Relaxed structures from a DFT study of CH3 adsorbed on Ir(111) precovered with 1.9 (EtCp) per nm²

They can include metastable forms and reference structures, such as a clean host or a free molecule. Learned potentials proposed many of the starting structures, and made any amorphous part.

A slab (C21H27Ir150), relaxed in rev-vdW-DF2 with the first 100 atoms held:
198
Lattice="13.643 0 0 -6.8215 11.8152 0 0 0 32.5" pbc="T T F"
Ir 1.364 0.788 6
Ir 4.093 0.788 6
Ir 6.821 0.788 6
Ir 9.55 0.788 6
Ir 12.279 0.788 6
Ir 0 3.151 6
Ir 2.729 3.151 6
Ir 5.457 3.151 6
Ir 8.186 3.151 6
Ir 10.914 3.151 6
Ir -1.364 5.514 6
Ir 1.364 5.514 6
Ir 4.093 5.514 6
Ir 6.822 5.514 6
Ir 9.55 5.514 6
Ir -2.729 7.877 6
Ir 0 7.877 6
Ir 2.729 7.877 6
Ir 5.457 7.877 6
Ir 8.186 7.877 6
Ir -4.093 10.24 6
Ir -1.364 10.24 6
Ir 1.364 10.24 6
Ir 4.093 10.24 6
Ir 6.822 10.24 6
Ir 0 0 8.228
Ir 2.729 0 8.228
Ir 5.457 0 8.228
Ir 8.186 0 8.228
Ir 10.914 0 8.228
Ir -1.364 2.363 8.228
Ir 1.364 2.363 8.228
Ir 4.093 2.363 8.228
Ir 6.822 2.363 8.228
Ir 9.55 2.363 8.228
Ir -2.729 4.726 8.228
Ir 0 4.726 8.228
Ir 2.729 4.726 8.228
Ir 5.457 4.726 8.228
Ir 8.186 4.726 8.228
Ir -4.093 7.089 8.228
Ir -1.364 7.089 8.228
Ir 1.364 7.089 8.228
Ir 4.093 7.089 8.228
Ir 6.821 7.089 8.228
Ir -5.457 9.452 8.228
Ir -2.729 9.452 8.228
Ir 0 9.452 8.228
Ir 2.729 9.452 8.228
Ir 5.457 9.452 8.228
Ir 0 1.575 10.456
Ir 2.729 1.575 10.456
Ir 5.457 1.575 10.456
Ir 8.186 1.575 10.456
Ir 10.914 1.575 10.456
Ir -1.364 3.938 10.456
Ir 1.364 3.938 10.456
Ir 4.093 3.938 10.456
Ir 6.822 3.938 10.456
Ir 9.55 3.938 10.456
Ir -2.729 6.301 10.456
Ir 0 6.301 10.456
Ir 2.729 6.301 10.456
Ir 5.457 6.301 10.456
Ir 8.186 6.301 10.456
Ir -4.093 8.665 10.456
Ir -1.364 8.665 10.456
Ir 1.364 8.665 10.456
Ir 4.093 8.665 10.456
Ir 6.821 8.665 10.456
Ir -5.457 11.027 10.456
Ir -2.729 11.027 10.456
Ir 0 11.027 10.456
Ir 2.729 11.027 10.456
Ir 5.457 11.027 10.456
Ir 1.364 0.788 12.684
Ir 4.093 0.788 12.684
Ir 6.821 0.788 12.684
Ir 9.55 0.788 12.684
Ir 12.279 0.788 12.684
Ir 0 3.151 12.684
Ir 2.729 3.151 12.684
Ir 5.457 3.151 12.684
Ir 8.186 3.151 12.684
Ir 10.914 3.151 12.684
Ir -1.364 5.514 12.684
Ir 1.364 5.514 12.684
Ir 4.093 5.514 12.684
Ir 6.822 5.514 12.684
Ir 9.55 5.514 12.684
Ir -2.729 7.877 12.684
Ir 0 7.877 12.684
Ir 2.729 7.877 12.684
Ir 5.457 7.877 12.684
Ir 8.186 7.877 12.684
Ir -4.093 10.24 12.684
Ir -1.364 10.24 12.684
Ir 1.364 10.24 12.684
Ir 4.093 10.24 12.684
Ir 6.822 10.24 12.684
Ir 0.021 0 14.918
Ir 5.456 0.009 14.905
Ir 8.188 0.026 14.913
Ir 10.917 0.003 14.888
Ir -1.363 2.377 14.906
Ir 1.366 2.375 14.908
Ir 4.098 2.362 14.901
Ir 6.826 2.368 14.914
Ir 9.539 2.361 14.899
Ir -2.721 4.712 14.92
Ir 0.001 4.723 14.915
Ir 2.717 4.71 14.917
Ir 5.474 4.723 14.914
Ir 8.175 4.722 14.908
Ir -4.087 7.104 14.916
Ir -1.359 7.082 14.898
Ir 1.359 7.076 14.898
Ir 4.094 7.086 14.891
Ir 6.83 7.094 14.899
Ir -2.743 9.445 14.906
Ir 5.471 9.449 14.895
Ir -5.453 9.453 14.915
Ir -0.003 9.451 14.89
Ir 2.729 9.452 14.894
Ir -4.102 11.808 14.908
Ir -0.007 1.557 17.049
Ir 9.56 3.94 17.048
Ir 2.741 1.583 17.065
Ir 10.905 1.551 17.062
Ir 4.078 3.95 17.056
Ir -2.741 6.308 17.054
Ir 2.759 6.324 17.053
Ir 5.448 6.318 17.072
Ir 8.183 6.293 17.053
Ir -1.346 8.663 17.064
Ir 1.366 8.673 17.073
Ir 4.082 8.663 17.072
Ir -2.702 11.039 17.051
Ir -0.001 10.992 17.051
Ir 2.745 11.019 17.071
Ir 5.428 11.042 17.05
Ir 5.444 1.554 17.156
Ir 0.004 6.34 17.166
Ir 6.788 8.649 17.166
Ir 8.2 1.541 17.324
Ir -1.39 3.933 17.264
Ir 1.393 3.943 17.28
Ir 6.808 3.965 17.262
Ir -4.077 8.645 17.27
Ir -5.47 11.051 17.273
C 5.958 1.871 19.198
C -1.195 4.815 19.246
C -0.016 5.755 19.229
C 7.297 8.931 19.23
C 8.283 2.419 19.337
C -0.747 3.448 19.299
C 6.117 3.358 19.257
C 0.742 3.46 19.312
C 7.514 3.693 19.306
C 1.173 4.831 19.276
C 8.699 8.377 19.252
C -3.981 9.444 19.302
C 7.508 10.423 19.271
C -4.73 10.73 19.307
C 7.354 1.315 19.352
H 1.263 8.369 19.531
H 4.389 8.744 19.517
H 2.706 11.221 19.537
H 5.325 4.004 19.642
H 0.185 11.029 19.648
H -1.316 2.626 19.736
H 7.913 4.611 19.739
H -2.149 5.15 19.661
H 2.129 5.167 19.682
H 8.884 7.383 19.669
H -2.985 9.359 19.74
H 6.741 11.086 19.675
H -4.308 11.635 19.747
H 5.188 1.43 19.847
H 9.279 2.374 19.778
H 1.318 2.645 19.754
H 6.311 7.233 20.087
H -1.007 7.447 20.087
C 7.537 0.047 20.155
C -0.103 6.847 20.294
C 6.386 8.317 20.292
C 1.101 7.767 20.446
C 4.989 8.907 20.434
C 2.147 11.454 20.465
H 2.032 7.212 20.637
H 5.008 9.992 20.619
H 9.517 0.435 20.993
H 6.989 0.21 21.106
H 2.167 10.552 21.094
H -0.282 6.337 21.264
H 4.453 8.432 21.27
H 6.912 8.416 21.264
H 0.945 8.464 21.284

A slab (C21H27Ir150), relaxed in rev-vdW-DF2 with the first 100 atoms held:
198
Lattice="13.643 0 0 -6.8215 11.8152 0 0 0 32.5" pbc="T T F"
Ir 1.364 0.788 6
Ir 4.093 0.788 6
Ir 6.821 0.788 6
Ir 9.55 0.788 6
Ir 12.279 0.788 6
Ir 0 3.151 6
Ir 2.729 3.151 6
Ir 5.457 3.151 6
Ir 8.186 3.151 6
Ir 10.914 3.151 6
Ir -1.364 5.514 6
Ir 1.364 5.514 6
Ir 4.093 5.514 6
Ir 6.822 5.514 6
Ir 9.55 5.514 6
Ir -2.729 7.877 6
Ir 0 7.877 6
Ir 2.729 7.877 6
Ir 5.457 7.877 6
Ir 8.186 7.877 6
Ir -4.093 10.24 6
Ir -1.364 10.24 6
Ir 1.364 10.24 6
Ir 4.093 10.24 6
Ir 6.822 10.24 6
Ir 0 0 8.228
Ir 2.729 0 8.228
Ir 5.457 0 8.228
Ir 8.186 0 8.228
Ir 10.914 0 8.228
Ir -1.364 2.363 8.228
Ir 1.364 2.363 8.228
Ir 4.093 2.363 8.228
Ir 6.822 2.363 8.228
Ir 9.55 2.363 8.228
Ir -2.729 4.726 8.228
Ir 0 4.726 8.228
Ir 2.729 4.726 8.228
Ir 5.457 4.726 8.228
Ir 8.186 4.726 8.228
Ir -4.093 7.089 8.228
Ir -1.364 7.089 8.228
Ir 1.364 7.089 8.228
Ir 4.093 7.089 8.228
Ir 6.821 7.089 8.228
Ir -5.457 9.452 8.228
Ir -2.729 9.452 8.228
Ir 0 9.452 8.228
Ir 2.729 9.452 8.228
Ir 5.457 9.452 8.228
Ir 0 1.575 10.456
Ir 2.729 1.575 10.456
Ir 5.457 1.575 10.456
Ir 8.186 1.575 10.456
Ir 10.914 1.575 10.456
Ir -1.364 3.938 10.456
Ir 1.364 3.938 10.456
Ir 4.093 3.938 10.456
Ir 6.822 3.938 10.456
Ir 9.55 3.938 10.456
Ir -2.729 6.301 10.456
Ir 0 6.301 10.456
Ir 2.729 6.301 10.456
Ir 5.457 6.301 10.456
Ir 8.186 6.301 10.456
Ir -4.093 8.665 10.456
Ir -1.364 8.665 10.456
Ir 1.364 8.665 10.456
Ir 4.093 8.665 10.456
Ir 6.821 8.665 10.456
Ir -5.457 11.027 10.456
Ir -2.729 11.027 10.456
Ir 0 11.027 10.456
Ir 2.729 11.027 10.456
Ir 5.457 11.027 10.456
Ir 1.364 0.788 12.684
Ir 4.093 0.788 12.684
Ir 6.821 0.788 12.684
Ir 9.55 0.788 12.684
Ir 12.279 0.788 12.684
Ir 0 3.151 12.684
Ir 2.729 3.151 12.684
Ir 5.457 3.151 12.684
Ir 8.186 3.151 12.684
Ir 10.914 3.151 12.684
Ir -1.364 5.514 12.684
Ir 1.364 5.514 12.684
Ir 4.093 5.514 12.684
Ir 6.822 5.514 12.684
Ir 9.55 5.514 12.684
Ir -2.729 7.877 12.684
Ir 0 7.877 12.684
Ir 2.729 7.877 12.684
Ir 5.457 7.877 12.684
Ir 8.186 7.877 12.684
Ir -4.093 10.24 12.684
Ir -1.364 10.24 12.684
Ir 1.364 10.24 12.684
Ir 4.093 10.24 12.684
Ir 6.822 10.24 12.684
Ir 0.004 0 14.9
Ir 2.732 0.004 14.913
Ir 8.189 0.01 14.905
Ir 10.918 0.021 14.921
Ir 1.381 2.359 14.914
Ir 4.083 2.358 14.912
Ir 6.825 2.36 14.906
Ir 9.555 2.363 14.916
Ir 12.266 2.353 14.909
Ir 0.001 4.723 14.893
Ir 2.737 4.735 14.898
Ir 5.458 4.737 14.904
Ir 8.196 4.723 14.901
Ir 10.902 4.711 14.9
Ir -1.364 7.09 14.892
Ir 1.382 7.078 14.909
Ir 4.097 7.085 14.915
Ir 6.803 7.075 14.918
Ir 9.548 7.088 14.888
Ir 2.737 9.448 14.903
Ir 5.453 9.448 14.903
Ir -5.456 9.463 14.901
Ir -2.726 9.477 14.913
Ir 0.004 9.457 14.89
Ir -1.377 11.811 14.901
Ir 5.481 1.586 17.047
Ir 4.099 3.929 17.044
Ir 6.81 3.946 17.046
Ir -1.335 3.96 17.047
Ir -0.016 1.584 17.051
Ir 1.34 3.95 17.064
Ir -2.725 6.324 17.07
Ir -0.021 6.294 17.075
Ir 8.205 6.313 17.066
Ir -4.088 8.632 17.051
Ir -1.35 8.655 17.071
Ir 1.334 8.68 17.053
Ir 6.843 8.679 17.056
Ir 0.007 11.01 17.071
Ir 2.72 11.003 17.058
Ir 5.469 11.025 17.07
Ir 8.169 1.553 17.163
Ir 9.541 3.969 17.249
Ir 4.099 8.687 17.157
Ir -5.468 11.011 17.154
Ir 2.72 1.602 17.261
Ir 10.932 1.551 17.324
Ir 2.694 6.3 17.257
Ir 5.487 6.309 17.304
Ir -2.713 10.994 17.321
C 8.697 1.881 19.201
C 4.088 8.066 19.199
C -4.965 11.332 19.197
C 4.188 0.036 19.337
C 2.032 1.001 19.256
C 3.434 1.319 19.304
C 11.016 2.456 19.327
C 8.842 3.369 19.253
C 10.235 3.721 19.296
C 3.296 5.806 19.301
C 4.784 5.78 19.317
C 5.27 7.139 19.324
C 2.883 7.182 19.261
C 10.1 1.341 19.352
C -3.577 10.76 19.35
H -1.414 8.86 19.546
H 5.45 11.234 19.539
H 1.249 1.654 19.646
H 8.044 4.009 19.635
H -3.951 8.66 19.608
H 3.846 2.232 19.738
H 10.628 4.646 19.719
H 2.7 4.999 19.729
H 1.928 7.54 19.651
H 6.841 8.553 19.699
H 2.94 11.064 19.692
H 12.015 2.429 19.764
H 5.333 4.946 19.76
H 4.085 8.95 19.849
H -5.738 10.9 19.848
H -1.636 11.794 19.778
H 7.933 1.434 19.852
H 7.326 6.867 19.885
C 6.5 7.571 20.084
C -3.42 9.479 20.137
C 10.298 0.09 20.176
C -2 9.045 20.467
C 4.918 11.513 20.471
H 12.3 0.52 20.942
H -2.007 8.109 21.044
H 9.768 0.27 21.133
H -3.983 9.633 21.081
H -1.464 9.808 21.054
H 4.956 10.651 21.154
C 6.229 7.661 21.592
H 5.411 8.362 21.815
H 5.948 6.678 22
H 7.127 8.007 22.126

A slab (C21H27Ir150), relaxed in rev-vdW-DF2 with the first 100 atoms held:
198
Lattice="13.643 0 0 -6.8215 11.8152 0 0 0 32.5" pbc="T T F"
Ir 1.364 0.788 6
Ir 4.093 0.788 6
Ir 6.821 0.788 6
Ir 9.55 0.788 6
Ir 12.279 0.788 6
Ir 0 3.151 6
Ir 2.729 3.151 6
Ir 5.457 3.151 6
Ir 8.186 3.151 6
Ir 10.914 3.151 6
Ir -1.364 5.514 6
Ir 1.364 5.514 6
Ir 4.093 5.514 6
Ir 6.822 5.514 6
Ir 9.55 5.514 6
Ir -2.729 7.877 6
Ir 0 7.877 6
Ir 2.729 7.877 6
Ir 5.457 7.877 6
Ir 8.186 7.877 6
Ir -4.093 10.24 6
Ir -1.364 10.24 6
Ir 1.364 10.24 6
Ir 4.093 10.24 6
Ir 6.822 10.24 6
Ir 0 0 8.228
Ir 2.729 0 8.228
Ir 5.457 0 8.228
Ir 8.186 0 8.228
Ir 10.914 0 8.228
Ir -1.364 2.363 8.228
Ir 1.364 2.363 8.228
Ir 4.093 2.363 8.228
Ir 6.822 2.363 8.228
Ir 9.55 2.363 8.228
Ir -2.729 4.726 8.228
Ir 0 4.726 8.228
Ir 2.729 4.726 8.228
Ir 5.457 4.726 8.228
Ir 8.186 4.726 8.228
Ir -4.093 7.089 8.228
Ir -1.364 7.089 8.228
Ir 1.364 7.089 8.228
Ir 4.093 7.089 8.228
Ir 6.821 7.089 8.228
Ir -5.457 9.452 8.228
Ir -2.729 9.452 8.228
Ir 0 9.452 8.228
Ir 2.729 9.452 8.228
Ir 5.457 9.452 8.228
Ir 0 1.575 10.456
Ir 2.729 1.575 10.456
Ir 5.457 1.575 10.456
Ir 8.186 1.575 10.456
Ir 10.914 1.575 10.456
Ir -1.364 3.938 10.456
Ir 1.364 3.938 10.456
Ir 4.093 3.938 10.456
Ir 6.822 3.938 10.456
Ir 9.55 3.938 10.456
Ir -2.729 6.301 10.456
Ir 0 6.301 10.456
Ir 2.729 6.301 10.456
Ir 5.457 6.301 10.456
Ir 8.186 6.301 10.456
Ir -4.093 8.665 10.456
Ir -1.364 8.665 10.456
Ir 1.364 8.665 10.456
Ir 4.093 8.665 10.456
Ir 6.821 8.665 10.456
Ir -5.457 11.027 10.456
Ir -2.729 11.027 10.456
Ir 0 11.027 10.456
Ir 2.729 11.027 10.456
Ir 5.457 11.027 10.456
Ir 1.364 0.788 12.684
Ir 4.093 0.788 12.684
Ir 6.821 0.788 12.684
Ir 9.55 0.788 12.684
Ir 12.279 0.788 12.684
Ir 0 3.151 12.684
Ir 2.729 3.151 12.684
Ir 5.457 3.151 12.684
Ir 8.186 3.151 12.684
Ir 10.914 3.151 12.684
Ir -1.364 5.514 12.684
Ir 1.364 5.514 12.684
Ir 4.093 5.514 12.684
Ir 6.822 5.514 12.684
Ir 9.55 5.514 12.684
Ir -2.729 7.877 12.684
Ir 0 7.877 12.684
Ir 2.729 7.877 12.684
Ir 5.457 7.877 12.684
Ir 8.186 7.877 12.684
Ir -4.093 10.24 12.684
Ir -1.364 10.24 12.684
Ir 1.364 10.24 12.684
Ir 4.093 10.24 12.684
Ir 6.822 10.24 12.684
Ir 0.004 0.012 14.908
Ir 2.727 0.005 14.902
Ir -1.338 2.353 14.906
Ir 1.365 2.365 14.914
Ir 4.085 2.362 14.904
Ir 6.819 2.363 14.89
Ir 9.551 2.363 14.89
Ir -2.727 4.728 14.889
Ir 0.017 4.718 14.908
Ir 2.717 4.723 14.917
Ir 5.456 4.744 14.906
Ir 8.181 4.752 14.906
Ir -1.36 7.096 14.903
Ir 1.37 7.102 14.917
Ir 4.102 7.077 14.917
Ir 6.82 7.088 14.915
Ir 9.539 7.083 14.908
Ir 2.713 9.443 14.907
Ir 5.462 9.446 14.903
Ir 8.183 9.448 14.903
Ir -2.724 9.451 14.903
Ir 0.004 9.451 14.915
Ir -1.353 11.807 14.908
Ir 1.346 11.798 14.905
Ir 4.094 11.813 14.891
Ir 6.821 3.905 17.046
Ir -1.394 3.953 17.044
Ir 2.757 11.046 17.046
Ir 2.756 1.567 17.139
Ir 5.469 1.591 17.068
Ir 8.192 1.6 17.065
Ir 10.893 1.572 17.062
Ir 4.109 3.944 17.057
Ir 9.565 3.924 17.06
Ir -2.723 6.282 17.07
Ir -0.003 6.282 17.054
Ir 2.728 6.304 17.076
Ir -1.386 8.644 17.14
Ir -4.073 8.68 17.055
Ir 4.077 8.677 17.052
Ir 6.814 8.693 17.139
Ir -5.454 11.006 17.057
Ir -2.749 11.037 17.052
Ir 5.437 11.028 17.072
Ir -0.031 1.549 17.305
Ir 1.358 3.952 17.284
Ir 5.448 6.293 17.281
Ir 8.224 6.294 17.309
Ir 1.376 8.662 17.286
Ir -0.01 11.066 17.305
C 2.293 1.87 19.185
C 6.783 8.143 19.187
C -0.894 8.893 19.187
C 0.938 1.256 19.282
C 2.049 3.344 19.271
C 0.632 3.59 19.324
C 6.125 5.844 19.323
C 5.628 7.194 19.27
C 7.993 7.276 19.285
C 0.505 8.366 19.273
C 1.427 9.47 19.325
C -0.747 10.374 19.284
C -0.081 2.27 19.387
C 7.624 5.887 19.39
C 0.641 10.748 19.389
H 11.754 0.095 19.75
H 0.809 0.241 19.664
H 8.834 0.559 19.721
H 6.489 1.585 19.748
H 11.466 2.636 19.716
H 8.348 3.887 19.722
H 2.797 4.025 19.682
H 0.72 7.377 19.681
H 4.663 7.5 19.679
H 8.936 7.671 19.666
H -1.559 10.995 19.664
H 3.088 1.448 19.814
H 0.183 4.479 19.771
H 5.578 5.01 19.767
H 10.409 5.406 19.751
H -1.656 8.418 19.818
H 6.75 9.041 19.817
H 2.423 9.414 19.77
C 7.986 0.075 20.236
C 12.311 2.148 20.234
C 8.352 4.864 20.237
C 11.926 0.728 20.638
C 6.95 1.122 20.638
C 9.776 5.238 20.64
H -1.151 2.747 21.149
H 10.996 0.738 21.226
H 7.424 1.923 21.222
H 10.233 4.426 21.225
H 7.744 4.727 21.154
H 1.585 11.431 21.153
H 12.707 0.255 21.254
H 6.149 0.684 21.254
H 9.797 6.15 21.256

A slab (C21H27Ir150), relaxed in rev-vdW-DF2 with the first 100 atoms held:
198
Lattice="13.643 0 0 -6.8215 11.8152 0 0 0 32.5" pbc="T T F"
Ir 1.364 0.788 6
Ir 4.093 0.788 6
Ir 6.821 0.788 6
Ir 9.55 0.788 6
Ir 12.279 0.788 6
Ir 0 3.151 6
Ir 2.729 3.151 6
Ir 5.457 3.151 6
Ir 8.186 3.151 6
Ir 10.914 3.151 6
Ir -1.364 5.514 6
Ir 1.364 5.514 6
Ir 4.093 5.514 6
Ir 6.822 5.514 6
Ir 9.55 5.514 6
Ir -2.729 7.877 6
Ir 0 7.877 6
Ir 2.729 7.877 6
Ir 5.457 7.877 6
Ir 8.186 7.877 6
Ir -4.093 10.24 6
Ir -1.364 10.24 6
Ir 1.364 10.24 6
Ir 4.093 10.24 6
Ir 6.822 10.24 6
Ir 0 0 8.228
Ir 2.729 0 8.228
Ir 5.457 0 8.228
Ir 8.186 0 8.228
Ir 10.914 0 8.228
Ir -1.364 2.363 8.228
Ir 1.364 2.363 8.228
Ir 4.093 2.363 8.228
Ir 6.822 2.363 8.228
Ir 9.55 2.363 8.228
Ir -2.729 4.726 8.228
Ir 0 4.726 8.228
Ir 2.729 4.726 8.228
Ir 5.457 4.726 8.228
Ir 8.186 4.726 8.228
Ir -4.093 7.089 8.228
Ir -1.364 7.089 8.228
Ir 1.364 7.089 8.228
Ir 4.093 7.089 8.228
Ir 6.821 7.089 8.228
Ir -5.457 9.452 8.228
Ir -2.729 9.452 8.228
Ir 0 9.452 8.228
Ir 2.729 9.452 8.228
Ir 5.457 9.452 8.228
Ir 0 1.575 10.456
Ir 2.729 1.575 10.456
Ir 5.457 1.575 10.456
Ir 8.186 1.575 10.456
Ir 10.914 1.575 10.456
Ir -1.364 3.938 10.456
Ir 1.364 3.938 10.456
Ir 4.093 3.938 10.456
Ir 6.822 3.938 10.456
Ir 9.55 3.938 10.456
Ir -2.729 6.301 10.456
Ir 0 6.301 10.456
Ir 2.729 6.301 10.456
Ir 5.457 6.301 10.456
Ir 8.186 6.301 10.456
Ir -4.093 8.665 10.456
Ir -1.364 8.665 10.456
Ir 1.364 8.665 10.456
Ir 4.093 8.665 10.456
Ir 6.821 8.665 10.456
Ir -5.457 11.027 10.456
Ir -2.729 11.027 10.456
Ir 0 11.027 10.456
Ir 2.729 11.027 10.456
Ir 5.457 11.027 10.456
Ir 1.364 0.788 12.684
Ir 4.093 0.788 12.684
Ir 6.821 0.788 12.684
Ir 9.55 0.788 12.684
Ir 12.279 0.788 12.684
Ir 0 3.151 12.684
Ir 2.729 3.151 12.684
Ir 5.457 3.151 12.684
Ir 8.186 3.151 12.684
Ir 10.914 3.151 12.684
Ir -1.364 5.514 12.684
Ir 1.364 5.514 12.684
Ir 4.093 5.514 12.684
Ir 6.822 5.514 12.684
Ir 9.55 5.514 12.684
Ir -2.729 7.877 12.684
Ir 0 7.877 12.684
Ir 2.729 7.877 12.684
Ir 5.457 7.877 12.684
Ir 8.186 7.877 12.684
Ir -4.093 10.24 12.684
Ir -1.364 10.24 12.684
Ir 1.364 10.24 12.684
Ir 4.093 10.24 12.684
Ir 6.822 10.24 12.684
Ir 0.02 -0.001 14.916
Ir 5.457 0.009 14.902
Ir 8.188 0.025 14.911
Ir 10.918 0.005 14.889
Ir -1.362 2.373 14.905
Ir 1.371 2.376 14.915
Ir 4.097 2.363 14.9
Ir 6.826 2.368 14.915
Ir 9.537 2.36 14.902
Ir -2.724 4.722 14.906
Ir 0.005 4.727 14.912
Ir 2.717 4.716 14.91
Ir 5.474 4.723 14.914
Ir 8.176 4.721 14.908
Ir -4.087 7.104 14.914
Ir -1.35 7.085 14.907
Ir 1.353 7.077 14.901
Ir 4.095 7.087 14.893
Ir 6.832 7.095 14.898
Ir -2.743 9.446 14.908
Ir -5.451 9.454 14.917
Ir -0.002 9.451 14.889
Ir 2.731 9.453 14.894
Ir 5.473 9.453 14.897
Ir -4.102 11.807 14.908
Ir 9.572 3.945 17.047
Ir 2.761 6.329 17.044
Ir -0.007 1.559 17.059
Ir 2.74 1.584 17.069
Ir 10.917 1.56 17.069
Ir 4.081 3.948 17.05
Ir -2.741 6.305 17.052
Ir 5.447 6.317 17.071
Ir 8.189 6.292 17.054
Ir -1.342 8.674 17.065
Ir 1.367 8.685 17.071
Ir 4.084 8.664 17.072
Ir -2.701 11.039 17.052
Ir 0.001 10.993 17.051
Ir 2.747 11.02 17.071
Ir 5.429 11.045 17.052
Ir 5.443 1.559 17.152
Ir -1.389 3.924 17.161
Ir 6.788 8.649 17.166
Ir 8.2 1.541 17.319
Ir 1.383 3.92 17.275
Ir 6.814 3.965 17.264
Ir -0.004 6.33 17.267
Ir -4.078 8.647 17.271
Ir -5.47 11.05 17.276
C 5.941 1.88 19.195
C -0.887 4.219 19.216
C 7.293 8.928 19.231
C 7.326 1.302 19.349
C 8.274 2.388 19.339
C 6.123 3.364 19.258
C 0.508 3.656 19.264
C 7.527 3.675 19.308
C 1.474 4.721 19.31
C -0.674 5.708 19.26
C 0.731 6.012 19.307
C 8.694 8.373 19.253
C -3.985 9.439 19.305
C 7.504 10.419 19.273
C -4.734 10.726 19.311
H 4.384 8.737 19.516
H 2.665 11.216 19.53
H 5.344 4.021 19.649
H 0.126 11.017 19.608
H 0.69 2.66 19.674
H 7.94 4.586 19.743
H -1.445 6.367 19.667
H 1.154 6.918 19.742
H 8.878 7.377 19.666
H -2.99 9.353 19.744
H 6.737 11.083 19.676
H 5.162 1.448 19.839
H 9.266 2.321 19.785
H 2.468 4.636 19.752
H -4.313 11.631 19.751
H 11.633 2.568 20.006
H 10.771 4.113 20.012
C 7.484 0.02 20.134
H 6.306 7.228 20.084
C -1.89 3.648 20.208
C 6.38 8.312 20.291
C 4.984 8.901 20.433
C 2.083 11.398 20.456
H 5.002 9.986 20.618
H 9.445 0.342 21.044
H 2.078 10.46 21.029
H 6.926 0.175 21.08
H 4.448 8.425 21.269
H 6.906 8.409 21.264
C -1.482 3.873 21.67
H -0.516 3.394 21.895
H -1.383 4.946 21.898
H 11.41 3.452 22.356
